Relaxed structures: amorphous Si82Ge10Ca8 oxide

A learned potential made each cell by melting and quenching, and DFT then relaxed it at 0 K.

A cell of the glass, with its volume free (Ca3Ge3O65Si28), relaxed in r2SCAN+rVV10:
99
Lattice="11.4466 0 0 0 11.4466 0 0 0 11.4466" pbc="T T T"
O 8.678 5.507 0.144
Si 0.261 9.089 0.266
O 2.01 2.88 0.37
O 6.641 3.966 0.526
Si 3.228 3.87 0.617
O 1.692 9.974 0.552
O 2.508 5.369 0.684
O 1.084 7.599 0.663
Si 9.682 1.863 0.913
Si 7.584 10.975 0.866
O 8.657 0.678 1.208
Si 7.996 4.523 1.223
O 9.017 3.256 1.346
O 8.104 9.59 1.455
Ca 0.442 4.226 1.605
O 10.68 8.852 1.562
O 3.674 11.199 1.593
O 6.193 11.443 1.56
O 11.038 1.84 1.8
Si 2.251 10.439 1.964
O 3.947 3.676 2.065
Si 9.321 9.02 2.387
Si 4.971 11.363 2.591
O 7.764 5.206 2.659
O 1.293 0.016 2.763
O 11.139 5.675 2.912
O 8.768 7.626 2.94
O 2.692 9.141 2.851
Si 0.352 1.272 3.101
Si 4.152 4.297 3.538
O 4.744 5.789 3.452
O 5.069 10.032 3.501
O 4.721 1.125 3.611
O 1.185 2.569 3.585
O 9.481 10.052 3.645
Si 8.176 6.372 3.74
Si 3.737 9.312 4.101
O 10.692 0.904 4.196
O 2.717 4.422 4.308
O 5.2 3.428 4.443
Si 10.914 5.759 4.46
O 6.837 6.856 4.542
Si 5.247 6.661 4.73
Si 1.438 3.581 4.848
O 9.3 5.848 4.791
O 4.3 7.98 4.77
Si 10.171 10.933 4.8
Si 5.242 1.886 4.95
O 2.898 10.32 5.064
O 0.109 4.408 5.186
O 0.276 6.974 5.208
O 6.679 1.227 5.316
O 0.066 10.145 5.272
Si 1.54 10.124 5.958
O 9.11 11.357 5.964
O 4.933 5.922 6.129
O 1.848 2.773 6.174
O 4.287 1.781 6.268
Ge 7.807 0.883 6.606
Si 1.117 7.207 6.557
O 1.78 8.675 6.6
O 2.318 6.132 6.733
O 1.504 11.357 6.982
Si 3.181 2.65 7.09
O 8.186 2.496 7.246
Si 3.792 5.697 7.253
O 3.723 4.095 7.526
O 0.094 7.175 7.793
O 7.156 11.421 7.98
O 2.67 1.939 8.467
Ge 2.089 0.238 8.577
O 4.193 6.46 8.596
Ge 7.865 3.114 8.866
O 6.381 3.959 9.227
O 9.453 11.275 9.223
O 9.187 4.153 9.262
O 3.177 10.662 9.29
Si 7.873 0.163 9.434
O 0.574 0.667 9.413
Si 0.097 7.213 9.394
O 10.136 6.553 9.796
O 5.527 8.566 9.775
O 7.716 1.718 9.91
Ca 0.869 2.95 9.941
O 1.396 6.312 9.875
Si 4.821 7.182 9.914
O 0.155 8.681 10.073
Si 10.687 0.192 10.217
Si 9.77 5.139 10.446
Si 5.784 4.439 10.67
O 5.689 6.04 10.689
O 7.255 10.82 10.717
O 10.298 1.686 10.857
O 4.306 3.795 10.86
O 3.512 7.512 10.93
Ca 4.24 9.876 10.902
O 11.057 4.395 11.028
Si 2.128 6.725 11.293
O 10.863 10.595 11.379

A cell of the glass, with its volume free (Ca2Ge4O66Si28), relaxed in r2SCAN+rVV10:
100
Lattice="11.1971 0 0 0 11.1971 0 0 0 11.1971" pbc="T T T"
O 4.452 8.353 0.006
Si 8.812 11.097 0.01
O 3.275 2.249 0.146
Si 3.037 3.902 0.134
O 1.5 0.039 0.175
Si 0.541 9.897 0.274
O 4.274 4.819 0.541
O 8.522 7.722 0.463
O 10.208 10.422 0.501
Si 7.061 2.087 0.663
Si 8.728 4.746 0.738
Ge 0.256 3.312 0.845
O 10.34 4.628 0.752
Ge 4.518 6.622 0.78
O 8.099 3.305 0.952
O 7.931 0.741 1.069
O 1.772 4.063 1.151
O 2.764 6.908 1.152
O 1.057 8.992 1.494
O 5.824 2.152 1.693
O 11.14 2.042 1.993
O 8.302 5.725 1.961
Si 8.533 7.351 2.045
Si 2.057 7.9 2.193
O 5.123 6.587 2.436
O 7.281 8.082 2.754
O 9.863 7.725 2.884
O 3.131 8.801 3.043
Si 5.442 2.592 3.177
O 1.132 6.96 3.157
O 3.826 2.735 3.272
O 5.342 10.309 3.254
Si 6.122 7.222 3.5
Si 11.112 2.124 3.608
O 6.137 3.983 3.588
O 8.298 10.845 3.708
Si 10.878 6.885 3.852
O 9.764 2.916 4.023
O 10.163 5.445 4.038
Si 4.32 9.275 4.021
O 1.248 2.906 4.15
O 10.954 0.635 4.237
Ge 6.605 11.09 4.186
O 6.07 1.551 4.254
O 2.598 0.805 4.476
Si 2.778 2.418 4.462
O 6.928 6.236 4.481
O 5.242 8.074 4.541
Si 9.582 4.235 4.926
Si 6.606 4.739 4.922
Ge 9.547 11.068 4.938
O 1.259 9.674 5.1
O 11.09 7.416 5.37
O 3.781 9.938 5.398
O 8.052 4.231 5.496
Si 2.401 10.749 5.456
O 3.407 3.018 5.829
O 10.018 9.671 5.876
O 6.604 10.615 5.865
Si 0.21 8.852 6.025
O 5.482 4.674 6.078
O 8.855 0.812 6.24
O 10.505 4.142 6.226
O 2.109 0.127 6.93
Si 4.23 3.975 6.89
Si 7.558 0.13 6.988
O 1.132 2.569 7.379
O 3.16 5.113 7.408
O 0.83 8.679 7.518
Si 11.151 3.68 7.585
O 6.877 1.309 7.784
O 7.942 10.06 7.948
Si 1.498 1.119 8.003
O 4.914 3.216 8.109
O 0.599 4.96 8.287
O 9.949 2.959 8.479
Ca 7.223 3.339 8.565
O 0.102 0.616 8.659
Si 2.14 5.345 8.655
Si 1.619 8.453 8.926
Ca 5.078 1.185 9.005
O 2.052 6.9 9.085
O 3.024 9.28 9.057
O 2.618 1.174 9.169
Si 7.221 9.382 9.205
O 5.611 9.743 9.175
O 7.484 7.776 9.263
Si 10.44 1.736 9.474
O 2.562 4.349 9.844
O 9.161 1.028 10.07
O 0.648 9.018 10.104
Si 4.271 9.464 10.104
O 6.538 2.186 10.364
O 0.254 2.433 10.524
O 8.294 5.397 10.465
Si 7.547 6.883 10.624
O 7.813 10.034 10.551
Si 2.766 0.822 10.776
O 4.047 10.99 10.754
O 6.099 6.473 11.115

A cell of the glass, with its volume free (Ca3Ge3O65Si28), relaxed in r2SCAN+rVV10:
99
Lattice="11.7041 0 0 0 11.7041 0 0 0 11.7041" pbc="T T T"
O 9.699 1.57 0.073
O 7.565 5.3 0.055
O 5.736 11.357 0.07
Si 3.626 3.086 0.367
O 3.484 6.824 0.444
Si 9.497 0.011 0.463
Si 11.656 9.564 0.527
O 1.52 10.014 0.47
Si 9.052 4.999 0.598
O 4.785 2.04 0.802
O 9.887 6.342 0.821
O 10.795 10.889 0.981
Si 4.974 0.479 1.221
O 1.369 0.82 1.254
O 11.437 8.342 1.563
Si 2.025 11.075 1.603
O 3.626 11.362 1.619
O 8.387 11.676 1.645
O 2.764 3.529 1.672
O 8.927 4.107 1.94
Si 4.004 7.286 1.933
Si 10.082 7.492 1.957
O 5.434 7.898 2.102
O 8.827 8.396 2.18
O 5.957 0.559 2.496
O 2.842 8.256 2.53
Si 7.523 0.56 2.87
O 1.125 5.488 2.891
O 3.938 5.897 2.871
Ge 2.661 4.647 2.99
O 1.445 10.393 2.976
O 8.058 2.019 3.304
O 10.463 6.629 3.319
Ca 7.074 8.539 3.304
Si 8.648 3.514 3.388
Si 1.908 8.958 3.624
Si 0.225 6.367 3.914
O 7.566 11.248 4.149
O 7.58 4.476 4.179
O 0.898 7.817 4.223
O 10.007 3.538 4.289
O 3.02 4.083 4.574
O 2.69 9.479 4.938
Ca 4.553 5.732 5.135
O 5.093 10.675 5.096
O 11.7 5.39 5.261
O 4.865 8.08 5.421
O 7.076 6.659 5.466
Si 6.697 10.788 5.451
Si 10.471 4.338 5.623
O 7.186 9.246 5.629
Si 7.675 5.158 5.652
Si 4.092 9.51 5.656
O 9.193 5.162 6.194
Ca 1.801 4.213 6.497
O 6.668 4.32 6.59
Ge 6.281 7.878 6.567
O 6.864 0.125 6.673
O 11.029 3.299 6.71
O 3.016 5.97 6.794
O 3.912 9.629 7.252
O 5.396 6.578 7.519
O 0.602 1.343 7.831
O 4.473 0.404 7.858
Si 6.072 0.705 7.977
Si 4.012 5.871 8.033
O 6.622 8.725 8.046
O 6.31 2.28 8.112
Si 6.113 3.87 8.069
O 4.542 4.28 8.123
Si 11.647 2.809 8.198
Si 3.701 10.765 8.386
O 1.066 3.849 8.523
O 2.131 11.013 8.539
O 11.158 10.852 8.604
Si 0.753 0.086 8.83
O 9.03 9.097 8.835
O 10.49 2.5 9.314
O 6.94 4.552 9.274
Si 7.599 8.511 9.309
O 6.608 11.662 9.302
O 3.368 6.233 9.484
O 7.907 6.97 9.684
Ge 10.132 10.044 9.743
O 4.415 10.291 9.763
Si 7.014 5.789 10.33
O 0.758 0.537 10.394
Si 5.905 10.632 10.353
O 6.839 9.318 10.503
O 5.594 6.455 10.634
O 11.163 9.079 10.766
O 9.082 11.018 10.761
Si 10.449 2.732 10.926
Si 4.089 5.975 10.921
O 2.691 2.194 11.094
O 9.748 4.145 11.141
O 4.169 4.391 11.308
Si 1.264 1.58 11.526
O 0.222 2.8 11.589

A cell of the glass, with its volume free (Ca3Ge4O67Si28), relaxed in r2SCAN+rVV10:
102
Lattice="11.3833 0 0 0 11.3833 0 0 0 11.3833" pbc="T T T"
Si 9.87 4.726 0.059
O 2.895 8.996 0.098
Si 6.99 9.171 0.133
Si 7.304 6.374 0.153
O 7.953 7.85 0.306
O 5.488 8.723 0.273
O 9.732 3.153 0.446
Si 4.35 3.28 0.8
O 7.434 10.454 1.034
Si 8.781 11.347 0.976
O 3.604 4.742 1.124
Ge 0.239 10.262 1.113
O 10.47 5.539 1.327
O 5.845 3.33 1.417
O 9.903 10.242 1.38
O 0.529 0.593 1.506
O 3.565 2.093 1.56
O 6.671 5.844 1.552
Si 2.766 8.759 1.672
O 2.909 7.099 1.816
O 8.824 1.212 2.045
Si 9.3 2.743 1.958
O 1.254 9.248 2.135
Si 6.703 4.391 2.267
O 8.202 3.846 2.373
Si 2.88 5.576 2.365
O 1.387 5.099 2.59
O 3.885 9.338 2.691
Ge 11.099 4.862 2.825
O 10.581 3.155 2.916
Si 3.18 1.774 3.106
Ge 0.884 1.017 3.18
O 5.776 11.195 3.219
O 6.357 8.522 3.283
O 2.539 0.279 3.37
O 1.755 2.566 3.415
Si 5.214 9.679 3.513
O 6.092 4.514 3.734
O 3.638 5.383 3.77
O 4.43 2.138 4.051
O 8.086 6.565 4.069
O 10.935 0.629 4.208
O 10.617 5.784 4.231
Ge 5.849 1.162 4.339
O 7.236 2.195 4.315
Si 6.828 7.521 4.463
Si 4.969 5.187 4.658
Si 9.193 5.823 5.02
O 5.585 6.64 5.044
O 4.969 9.608 5.131
O 8.718 4.304 5.221
Si 8.025 2.891 5.581
Si 10.466 0.887 5.744
O 7.388 8.383 5.718
O 9.142 1.775 5.913
O 4.705 4.259 5.947
O 5.789 0.569 5.976
O 9.317 6.782 6.4
Si 5.316 10.483 6.446
O 10.221 10.761 6.375
O 0.264 1.673 6.538
O 7.011 3.237 6.782
O 1.341 10.3 6.75
Si 8.158 7.809 7.009
Si 5.55 3.775 7.264
O 3.97 10.466 7.295
Si 11.262 10.285 7.531
O 10.595 4.582 7.572
O 6.366 9.972 7.554
Si 2.511 10.789 7.767
O 8.75 9.07 7.858
O 2.33 0.988 8.058
Si 0.781 1.457 8.072
O 4.892 2.587 8.113
O 7.249 7.012 8.065
O 5.602 5.075 8.198
Ca 11.205 6.513 8.371
O 11.355 8.917 8.432
O 8.216 0.282 8.473
Si 7.673 10.153 8.49
O 11.31 0.151 8.601
Si 10.584 3.648 8.836
Si 5.876 6.536 8.81
O 4.65 7.545 8.868
O 0.558 2.74 8.986
O 9.334 2.631 9.071
O 2.328 9.878 9.11
Si 8.33 1.472 9.607
Si 5.253 1.982 9.601
Si 1.156 8.912 9.747
O 4.832 0.492 9.803
O 1.452 7.341 9.802
O 6.888 2.164 9.858
Ca 4.559 9.763 9.886
O 7.211 9.677 9.95
O 10.762 4.766 10.089
O 6.144 6.231 10.416
O 4.471 3.052 10.61
Ca 3.642 6.918 10.832
O 8.916 0.673 10.905
O 0.303 9.724 10.853
O 8.462 5.37 11.034

A cell of the glass, with its volume free (Ca3Ge3O65Si28), relaxed in r2SCAN+rVV10:
99
Lattice="11.3893 0 0 0 11.3893 0 0 0 11.3893" pbc="T T T"
O 0.866 2.112 0.094
O 6.045 2.529 0.085
O 5.574 8.1 0.262
O 0.544 8.649 0.574
O 9.705 2.277 0.735
O 0.617 4.612 0.922
Si 10.427 8.184 0.892
Si 1.297 3.178 1.268
O 2.874 3.358 1.547
Si 6.34 2.782 1.662
O 9.623 9.323 1.687
O 4.093 10.758 1.683
O 10.543 6.838 1.792
Si 5.723 8.183 1.85
O 6.656 4.352 1.965
O 7.554 1.82 2.102
Si 9.154 1.817 2.218
Ge 0.476 5.803 2.221
O 6.46 9.56 2.34
O 2.075 6.458 2.411
O 6.65 6.916 2.363
O 4.232 8.015 2.543
O 9.723 0.365 2.624
O 5.082 2.418 2.578
O 0.623 2.63 2.636
Si 3.526 2.658 2.879
Si 6.182 5.517 3.005
Si 3.331 11.086 3.008
O 2.807 1.249 3.065
O 4.55 5.547 3.128
Si 9.711 10.18 3.052
Si 3.452 6.77 3.216
O 9.575 2.923 3.336
O 1.967 10.233 3.279
O 11.335 4.955 3.674
Si 11.086 3.351 3.752
O 10.968 9.726 3.934
Si 6.879 9.856 3.879
O 8.474 9.826 3.994
O 3.261 3.509 4.258
O 6.841 5.252 4.48
Si 0.989 10.178 4.549
O 4.037 10.982 4.522
O 6.212 8.562 4.611
O 6.517 11.287 4.575
O 3.046 7.061 4.755
O 0.077 2.787 5.214
O 0.719 0.183 5.353
Si 5.178 0.355 5.371
O 4.946 1.964 5.449
O 1.528 9.093 5.621
Si 3.645 2.902 5.725
Si 0.865 1.63 6.02
Si 6.952 5.627 6.039
Si 2.717 8.065 5.982
O 2.425 1.951 6.227
Ge 5.689 8.288 6.23
O 8.23 6.598 6.419
O 4.075 8.879 6.371
O 5.679 6.54 6.534
O 3.914 4.021 6.866
O 5.301 11.325 6.936
O 7.148 4.294 6.979
O 6.963 9.186 7.04
O 2.295 7.254 7.31
O 0.234 1.629 7.544
O 9.237 2.767 7.662
Si 8.647 6.814 7.977
Si 8.223 3.948 8.165
O 9.927 7.752 8.196
Si 5.321 0.129 8.537
Si 10.49 2.229 8.531
Ge 3.536 4.044 8.615
O 8.937 5.348 8.565
Si 7.252 9.234 8.625
Si 2.89 7.254 8.826
O 6.128 1.492 8.945
O 7.395 7.552 8.892
O 4.232 8.073 9.134
O 8.683 9.809 9.111
O 2.442 2.902 9.152
O 3.306 5.702 9.178
O 3.938 0.138 9.266
O 6.15 10.238 9.253
Si 9.927 8.808 9.445
Ca 1.912 0.816 9.53
O 5.13 3.98 9.466
O 11.315 9.592 9.541
O 7.608 3.468 9.578
O 10.744 3.391 9.701
O 10.444 1.07 9.751
Si 6.166 2.797 9.889
O 1.721 7.71 9.854
Ca 5.498 6.544 10.067
Si 1.159 9.081 10.523
O 2.138 10.288 10.68
O 9.671 7.993 10.842
Si 10.723 2.247 10.898
Ca 4.306 9.947 10.99

A cell of the glass, with its volume free (Ca3Ge3O65Si28), relaxed in r2SCAN+rVV10:
99
Lattice="11.168 0 0 0 11.168 0 0 0 11.168" pbc="T T T"
O 9.547 2.7 0.013
O 1.786 1.167 0.091
O 10.593 5.3 0.1
Ca 2.764 7.799 0.155
O 7.178 8.706 0.247
O 7.682 0.777 0.26
O 4.065 4.523 0.404
O 9.645 9.662 0.4
Si 2.041 10.81 0.546
O 0.195 7.748 0.872
O 4.939 7.524 1.237
O 2.135 6.023 1.367
Si 10.813 9.206 1.426
O 0.806 10.302 1.488
O 3.345 10.714 1.513
Si 3.207 4.909 1.731
Si 7.402 0.465 1.842
O 5.824 0.209 2.012
O 2.432 3.591 2.335
O 6.766 6.031 2.346
O 8.057 10.319 2.538
O 8.051 1.758 2.583
Si 5.324 6.675 2.594
Si 4.361 0.059 2.663
Ca 0.323 5.597 2.688
O 4.255 5.492 2.826
O 9.385 5.695 2.832
O 10.344 8.863 2.92
O 4.003 1.557 3.147
Si 8.003 6.135 3.407
Si 2.799 2.544 3.539
Ge 8.774 9.179 3.631
O 1.533 1.573 3.805
O 5.276 7.714 3.82
O 10.207 0.86 3.913
O 7.945 7.709 3.86
O 4.284 10.138 3.879
Si 8.83 1.722 4.005
O 9.341 3.184 4.448
Si 0.43 0.853 4.736
O 3.228 3.504 4.746
O 7.493 5.267 4.731
O 0.926 5.945 4.721
Si 5.089 9.016 4.74
O 7.803 0.974 4.986
O 6.466 9.739 5.242
O 9.127 9.725 5.241
O 0.727 10.468 5.175
Ge 8.748 4.391 5.561
Si 6.896 0.026 5.911
O 5.482 0.775 6.043
Si 0.141 6.299 6.032
O 4.279 8.382 6.043
Ge 10.667 9.544 6.043
O 0.363 1.694 6.138
O 9.841 5.596 6.152
Si 3.437 3.967 6.271
O 11.159 7.924 6.309
O 3.713 5.577 6.359
O 2.917 1.08 6.609
O 4.615 3.059 6.934
O 8.294 3.371 6.923
Si 4.094 7.039 6.964
Si 4.481 1.42 7.143
Si 1.627 1.945 7.117
O 2.078 3.513 7.075
O 7.668 11.028 7.316
O 0.886 5.81 7.421
O 10.296 10.319 7.573
O 5.453 6.854 7.82
O 2.847 7.511 7.971
Si 8.901 10.722 8.305
O 7.496 5.283 8.432
O 4.641 0.697 8.533
Si 8.268 3.869 8.459
O 1.268 1.483 8.636
Si 1.765 6.409 8.579
Ca 3.648 9.966 8.771
Si 6.08 5.835 8.922
O 9.778 4.156 9.024
O 5.1 4.576 9.158
O 8.368 9.496 9.217
O 9.238 0.79 9.304
O 7.592 2.773 9.471
O 2.689 5.448 9.498
O 0.798 7.099 9.701
O 3.209 2.841 9.768
Si 1.763 2.175 10.015
Si 3.767 4.322 10.003
O 4.676 8.642 10.179
O 6.3 6.57 10.33
Si 8.474 1.733 10.387
O 0.782 3.392 10.385
O 9.332 7.389 10.373
Si 10.43 3.871 10.477
O 2.185 9.818 10.479
Si 8.599 8.823 10.644
Si 10.78 6.843 10.797
Si 5.795 7.932 11.04
